Relaxed surfaces of Ni4Nb2O9 (Pbcn)

Miller indices refer to the conventional cell with roughly a = 8.8 Å, b = 5.1 Å, c = 14.3 Å. A slab's termination, or an adsorbate's site, needn't be the most stable one. Unless it was free, the lattice is the bulk crystal's, which may come from another functional.

A (112) slab (24 Nb, 48 Ni and 108 O atoms), relaxed in r2SCAN+U:
180
Lattice="10.1032 0 0 -4.9987 16.8164 0 0 0 27.4777" pbc="T T F"
O -0.51 5.126 7.415
O 5.623 13.359 7.381
O 4.718 5.305 7.691
O 0.454 13.807 7.735
Ni 6.308 6.18 8.307
Ni -1.187 14.57 8.342
O 2.946 12.527 8.599
O 2.22 4.006 8.659
O 7.973 7.087 8.897
O 2.937 7.161 8.888
O -2.889 15.407 8.895
O 7.16 4.521 8.966
Nb 3.491 5.251 9.04
O -2.019 12.849 8.966
Nb -3.902 13.63 8.969
O 2.153 15.616 8.982
Nb -0.997 5.114 9.052
Nb 1.581 13.585 9.147
Ni 1.268 7.978 9.298
Ni 3.891 16.372 9.355
Ni 1.233 2.588 9.508
Ni 6.246 2.877 9.489
Ni -1.154 11.156 9.514
Ni 3.956 11.213 9.487
O -0.491 3.404 9.767
O -0.32 9.278 9.794
O 0.374 0.757 9.856
O 5.513 1.107 9.907
O 0.23 6.479 9.925
O 4.675 9.425 9.948
O 5.336 6.566 9.988
O 0.458 12.122 10.03
O 4.915 14.865 9.971
O -0.229 14.979 10.025
O 5.617 12.065 10.072
O 4.645 3.841 10.164
Nb -1.5 7.738 10.58
Nb 1.086 16.241 10.609
Ni 8.849 1.895 10.719
Nb 4.054 7.799 10.71
Ni 1.208 10.37 10.689
Ni 3.919 1.994 10.768
Ni 6.392 5.035 10.831
Ni 6.295 10.357 10.783
Ni -1.187 13.369 10.835
Nb -3.474 16.075 10.791
O 8.028 0.067 11.126
O 3.078 5.85 11.059
O 2.092 8.452 11.08
O 2.041 14.281 11.098
O 3.002 0.297 11.227
O 8.113 5.921 11.174
O 2.931 11.194 11.167
O 2.169 2.906 11.291
O 7.14 2.949 11.269
O 7.188 8.708 11.256
O -2.047 11.446 11.338
O -2.933 14.281 11.263
Ni 1.312 6.514 11.683
Ni 3.857 14.903 11.71
Ni 3.795 4.28 12.012
Ni 6.316 12.657 12.009
O -0.372 7.634 12.382
O -4.593 16.181 12.39
O -0.458 2.06 12.486
O 4.617 7.94 12.475
O 0.466 10.417 12.478
O 0.54 16.194 12.465
O 4.668 2.318 12.631
O 0.564 4.871 12.603
O 5.591 4.939 12.632
O 5.486 10.755 12.607
O -0.493 13.26 12.687
O 4.526 13.264 12.656
Nb 1.073 2.983 12.866
Nb 3.558 11.376 12.886
Ni 1.281 14.171 12.921
Ni -1.216 5.784 12.961
Ni 3.824 0.401 13.1
Nb 6.584 2.845 13.104
Ni 1.291 8.756 13.136
Ni 6.313 8.772 13.134
Nb -1.048 11.224 13.114
Ni 8.872 0.332 13.164
O 3.004 15.268 13.637
O 7.19 1.245 13.714
O 2.81 4.217 13.75
O 7.846 4.215 13.735
O 2.116 6.995 13.672
O 7.236 7.013 13.738
O -2.132 9.803 13.74
O -2.741 12.601 13.743
O 2.295 12.599 13.728
O 2.101 1.548 13.841
O 2.989 9.821 13.805
O -2.086 15.571 13.764
Ni -1.208 8.044 14.344
Ni 3.814 8.06 14.341
Ni -3.768 16.484 14.314
Nb 6.153 5.593 14.364
Nb -1.479 13.971 14.373
Ni 1.28 16.415 14.377
Ni 6.32 11.033 14.517
Ni 3.824 2.645 14.557
Nb 1.547 5.44 14.592
Nb 4.031 13.833 14.611
O 0.579 3.552 14.822
O 5.598 3.557 14.79
O -0.486 11.877 14.846
O 0.437 14.498 14.847
O -0.382 6.061 14.871
O 4.541 11.945 14.875
O 4.564 0.623 15.013
O 4.639 6.399 15
O 0.488 8.877 15.002
O 5.562 14.756 14.992
O 9.697 0.636 15.088
O 5.477 9.182 15.096
Ni -1.211 4.16 15.469
Ni 1.309 12.536 15.465
Ni 1.247 1.913 15.768
Ni 3.792 10.303 15.794
O 7.151 5.37 16.14
O 8.037 2.536 16.214
O -2.083 8.109 16.221
O -2.036 13.868 16.209
O 2.935 13.91 16.187
O 2.173 5.622 16.311
O -3.008 10.896 16.303
O 2.103 16.519 16.251
O 3.064 2.535 16.379
O 3.012 8.364 16.397
O 2.026 10.966 16.419
O -2.924 16.75 16.352
Ni 6.291 3.448 16.642
Ni -1.287 11.782 16.647
Nb 8.578 0.741 16.686
Ni -1.191 6.459 16.695
Ni 1.186 14.823 16.71
Ni 3.897 6.446 16.789
Nb 1.05 9.017 16.768
Ni -3.745 14.922 16.759
Nb 4.019 0.576 16.869
Nb 6.604 9.078 16.898
O 0.46 12.976 17.314
O 4.646 4.695 17.448
O -0.513 4.751 17.406
O 5.334 1.838 17.453
O 0.19 1.952 17.507
O 0.429 7.392 17.53
O -0.232 10.251 17.489
O 4.875 10.338 17.553
O -0.408 15.709 17.571
O 4.731 16.06 17.622
O 5.424 7.538 17.683
O 5.595 13.413 17.71
Ni 1.149 5.604 17.99
Ni 6.258 5.66 17.964
Ni -1.141 13.939 17.989
Ni 3.872 14.228 17.97
Ni 1.214 0.445 18.123
Ni 3.836 8.839 18.18
Nb 3.523 3.232 18.331
Nb 1.613 11.566 18.438
Nb 6.102 11.702 18.426
O 2.952 1.2 18.496
Nb 9.007 3.187 18.509
O 7.124 3.967 18.512
O -2.055 12.295 18.511
O 7.994 1.409 18.583
O -2.869 9.73 18.581
O 2.168 9.655 18.59
O 2.884 12.811 18.818
O 2.159 4.29 18.878
Ni 6.292 2.247 19.136
Ni -1.203 10.637 19.171
O 4.651 3.01 19.743
O 0.386 11.512 19.786
O -0.519 3.457 20.097
O 5.614 11.69 20.062

A (001) slab (8 Nb, 16 Ni and 36 O atoms), relaxed in r2SCAN+U:
60
Lattice="5.078 0 0 0 8.7344 0 0 0 29.181" pbc="T T F"
Ni 2.466 5.556 7.897
Ni 5.005 7.546 7.897
O 0.621 5.808 8.125
O 3.16 7.293 8.125
O 0.83 0.129 8.727
O 3.369 4.238 8.727
O 3.346 1.385 8.927
O 0.807 2.982 8.927
Nb 0.013 4.536 9.503
Nb 2.552 8.565 9.503
Ni 5.051 1.449 10.032
Ni 2.512 2.918 10.032
O 1.762 1.283 11.025
O 4.301 3.084 11.025
O 1.461 4.403 10.992
O 4.314 5.678 10.972
O 1.775 7.423 10.972
O 4 8.698 10.992
Ni 2.538 5.812 11.915
Ni 5.077 7.289 11.915
Nb 2.514 0.246 12.513
Nb 5.053 4.121 12.513
O 0.851 5.817 13.216
O 3.39 7.284 13.216
O 3.382 4.414 13.373
O 0.843 8.688 13.373
O 3.406 1.478 13.533
O 0.867 2.89 13.533
Ni 0.03 1.444 14.607
Ni 2.569 2.924 14.607
Ni 2.509 5.811 14.574
Ni 5.048 7.291 14.574
O 4.211 5.845 15.648
O 1.672 7.257 15.648
O 4.235 0.047 15.808
O 1.696 4.32 15.808
O 1.688 1.45 15.965
O 4.227 2.917 15.965
Nb 0.025 4.613 16.668
Nb 2.564 8.489 16.668
Ni 0.001 1.445 17.266
Ni 2.54 2.922 17.266
O 1.078 0.036 18.189
O 3.303 1.311 18.209
O 0.764 3.056 18.209
O 3.617 4.331 18.189
O 0.777 5.65 18.156
O 3.316 7.452 18.156
Ni 2.566 5.817 19.149
Ni 0.027 7.285 19.149
Nb 2.526 0.169 19.678
Nb 5.065 4.198 19.678
O 4.271 5.753 20.254
O 1.732 7.349 20.254
O 1.709 4.496 20.454
O 4.248 8.605 20.454
O 1.918 1.441 21.056
O 4.457 2.926 21.056
Ni 0.073 1.189 21.284
Ni 2.612 3.179 21.284

A (111) slab (24 Nb, 48 Ni and 108 O atoms), relaxed in r2SCAN+U:
180
Lattice="10.1032 0 0 2.5522 14.9992 0 0 0 29.6259" pbc="T T F"
O 2.992 9.909 7.514
O 7.903 10.458 7.722
Ni 6.291 11.397 8.102
O 4.577 12.339 8.391
O 9.569 12.529 8.411
Ni 11.316 13.236 8.594
O 2.715 14.485 8.796
O 10.397 9.452 8.855
Nb 3.601 10.639 8.945
O 7.817 14.957 8.887
O 5.474 9.885 9.148
Nb 9.054 10.651 9.124
Ni 8.893 0.792 9.306
Ni 3.795 1.061 9.365
O 7.447 2.087 9.517
O 2.438 2.495 9.569
O 2.264 11.995 9.622
O 7.241 12.195 9.632
Nb 8.546 13.597 9.848
Ni 11.497 8.514 10.034
Nb 3.945 13.494 10.013
Ni 3.93 3.68 10.098
Ni 6.367 8.438 10.097
O 10.514 14.268 10.201
O 5.63 4.486 10.349
O 5.365 14.674 10.269
O 10.611 4.482 10.365
O 7.947 9.502 10.387
O 3.039 9.457 10.452
Ni 8.921 5.376 10.596
O 9.84 1.605 10.783
O 7.302 6.725 10.802
Ni 6.297 10.909 10.839
O 4.733 1.996 10.912
O 2.17 6.902 10.913
O 9.538 11.771 10.852
Nb 1.154 2.74 10.997
O 4.551 11.899 10.973
Nb 6.696 2.572 11.078
Ni 11.339 12.565 11.278
Ni 8.77 8.033 11.419
Ni 3.764 8.028 11.539
O 7.892 4.087 11.578
O 2.859 4.177 11.633
O 2.891 13.972 11.613
O 10.498 8.91 11.685
O 8.024 14.025 11.68
O 5.489 9.181 11.814
Nb 6.134 5.482 11.946
Ni 3.78 0.17 11.977
Ni 8.864 0.157 11.98
Nb 1.552 5.562 12.072
O 7.207 1.24 12.244
O 9.713 6.235 12.227
Ni 3.749 10.553 12.158
O 2.162 1.569 12.346
O 4.676 6.518 12.351
O 1.956 11.283 12.64
Ni 8.793 12.211 12.631
Ni 3.896 2.757 12.737
O 7.022 11.275 12.66
O 5.636 3.748 12.816
O 10.714 3.71 12.782
O 10.538 13.464 13.045
O 8 8.492 13.139
O 5.471 13.795 13.127
O 2.932 8.846 13.215
Ni 8.942 4.5 13.278
Nb 11.093 9.558 13.3
Ni 3.78 14.764 13.33
Ni 8.849 14.784 13.362
Nb 6.504 9.463 13.585
O 9.737 0.948 13.722
O 4.611 0.981 13.673
O 7.213 5.763 13.655
O 2.103 6.113 13.739
O 9.81 10.91 13.835
O 4.805 10.931 13.853
Ni 1.281 2.34 14.085
Ni 8.859 7.05 14.143
Ni 3.778 7.093 14.16
Nb 6.093 12.425 14.156
Nb 11.557 12.36 14.388
O 7.978 13.031 14.442
O 8.146 3.147 14.534
O 3.065 3.201 14.502
O 5.402 8.229 14.533
O 2.976 13.357 14.548
Ni 6.352 4.073 14.641
O 10.522 8.249 14.577
O 9.685 5.465 15.049
Ni 3.751 9.641 14.985
O 7.127 0.357 15.078
O 4.701 5.486 15.093
O 7.038 10.513 15.124
O 1.957 10.567 15.091
O 2.125 0.683 15.184
Nb 8.65 1.354 15.238
Nb 4.011 1.29 15.47
Ni 6.325 6.621 15.466
Ni 1.244 6.665 15.483
Ni 8.823 11.374 15.541
O 5.298 2.783 15.773
O 10.396 2.805 15.791
O 8 7.602 15.887
O 10.47 12.766 15.903
Nb 3.599 4.251 16.041
O 2.891 7.951 15.971
O 5.492 12.734 15.953
Nb 9.113 4.156 16.326
Ni 11.264 9.214 16.348
Ni 3.806 13.929 16.264
Ni 8.876 13.949 16.296
O 7.171 4.868 16.411
O 2.103 5.222 16.487
O 7.185 14.918 16.499
O 9.669 0.25 16.581
O 4.467 9.966 16.81
O 9.492 10.004 16.844
Ni 6.207 10.957 16.889
Ni 1.31 1.503 16.994
O 3.081 2.439 16.966
O 8.147 2.431 16.986
O 5.427 7.196 17.275
O 7.941 12.145 17.28
O 10.494 7.479 17.399
O 2.896 12.474 17.382
Ni 6.354 3.161 17.468
Nb 8.551 8.152 17.554
Ni 6.324 13.544 17.649
Ni 11.342 13.557 17.646
Nb 3.969 8.232 17.68
O 4.614 4.533 17.812
O 9.708 4.804 17.94
O 4.631 14.688 17.946
O 7.244 9.538 17.993
O 2.212 9.628 18.048
O 9.765 14.742 18.013
Ni 6.34 5.687 18.087
Ni 1.333 5.681 18.207
Ni 8.868 1.149 18.348
Nb 3.408 11.142 18.548
Nb 8.95 10.975 18.629
O 5.552 1.815 18.653
O 7.933 6.813 18.713
O 5.37 11.718 18.714
O 0.565 1.943 18.774
Ni 3.806 2.805 18.787
O 2.802 6.989 18.824
O 10.367 12.11 18.843
Ni 11.286 8.338 19.03
O 2.156 4.212 19.239
O 7.064 4.257 19.174
O 4.473 9.228 19.277
O 9.596 9.232 19.261
O 7.291 14.04 19.357
O 12.245 14.445 19.425
Ni 3.736 5.277 19.529
Ni 6.174 10.034 19.528
Nb 6.158 0.22 19.613
Ni 8.709 5.2 19.592
Nb 1.557 0.117 19.778
O 2.862 1.519 19.994
O 7.839 1.719 20.004
O 7.665 11.219 20.057
O 2.656 11.627 20.109
Ni 6.308 12.653 20.261
Ni 11.314 12.922 20.32
Nb 1.049 3.063 20.501
O 4.63 3.829 20.477
Nb 6.502 3.075 20.681
O 4.839 13.757 20.739
O 9.81 4.262 20.771
O 9.94 14.228 20.83
Ni 8.891 0.478 21.032
O 0.535 1.186 21.214
O 5.527 1.375 21.235
Ni 3.813 2.317 21.524
O 2.2 3.256 21.904
O 7.111 3.806 22.112

A (001) slab (8 Nb, 16 Ni and 36 O atoms), relaxed in r2SCAN+U:
60
Lattice="5.078 0 0 0 8.7344 0 0 0 29.181" pbc="T T F"
Ni 2.454 2.769 7.878
Ni 0.049 7.416 7.881
O 0.743 5.753 8.244
O 3.314 7.347 8.241
O 0.887 0.142 8.648
O 3.435 4.168 8.631
O 3.324 1.434 8.87
O 0.887 2.951 8.894
Nb 5.038 4.635 9.454
Nb 2.551 8.43 9.489
Ni 5.063 1.442 9.968
Ni 2.514 2.931 10.312
O 4.291 5.688 10.936
O 1.436 4.407 11.031
O 1.747 7.4 10.951
O 3.984 8.723 10.953
O 1.72 1.281 11.067
O 4.335 3.034 11.061
Ni 2.521 5.811 11.917
Ni 5.052 7.302 11.901
Nb 2.505 0.26 12.512
Nb 5.065 4.107 12.514
O 0.837 5.832 13.213
O 3.385 7.29 13.186
O 3.373 4.419 13.351
O 0.836 8.686 13.372
O 3.397 1.481 13.541
O 0.868 2.895 13.562
Ni 0.027 1.445 14.618
Ni 2.576 2.931 14.618
Ni 2.502 5.804 14.563
Ni 5.051 7.29 14.563
O 4.21 5.84 15.619
O 1.681 7.254 15.64
O 4.242 0.049 15.809
O 1.705 4.316 15.83
O 1.693 1.445 15.995
O 4.241 2.902 15.968
Nb 0.013 4.628 16.668
Nb 2.573 8.474 16.669
Ni 0.026 1.432 17.28
Ni 2.557 2.923 17.264
O 3.642 4.327 18.15
O 0.743 5.7 18.12
O 3.358 7.453 18.114
O 1.094 0.011 18.228
O 3.331 1.334 18.23
O 0.787 3.047 18.245
Ni 2.564 5.804 18.869
Ni 0.015 7.292 19.213
Nb 2.527 0.304 19.692
Nb 0.04 4.099 19.727
O 4.191 5.784 20.287
O 1.754 7.301 20.311
O 1.643 4.566 20.55
O 4.191 8.592 20.533
O 1.764 1.387 20.94
O 4.335 2.981 20.937
Ni 5.029 1.318 21.3
Ni 2.624 5.965 21.303
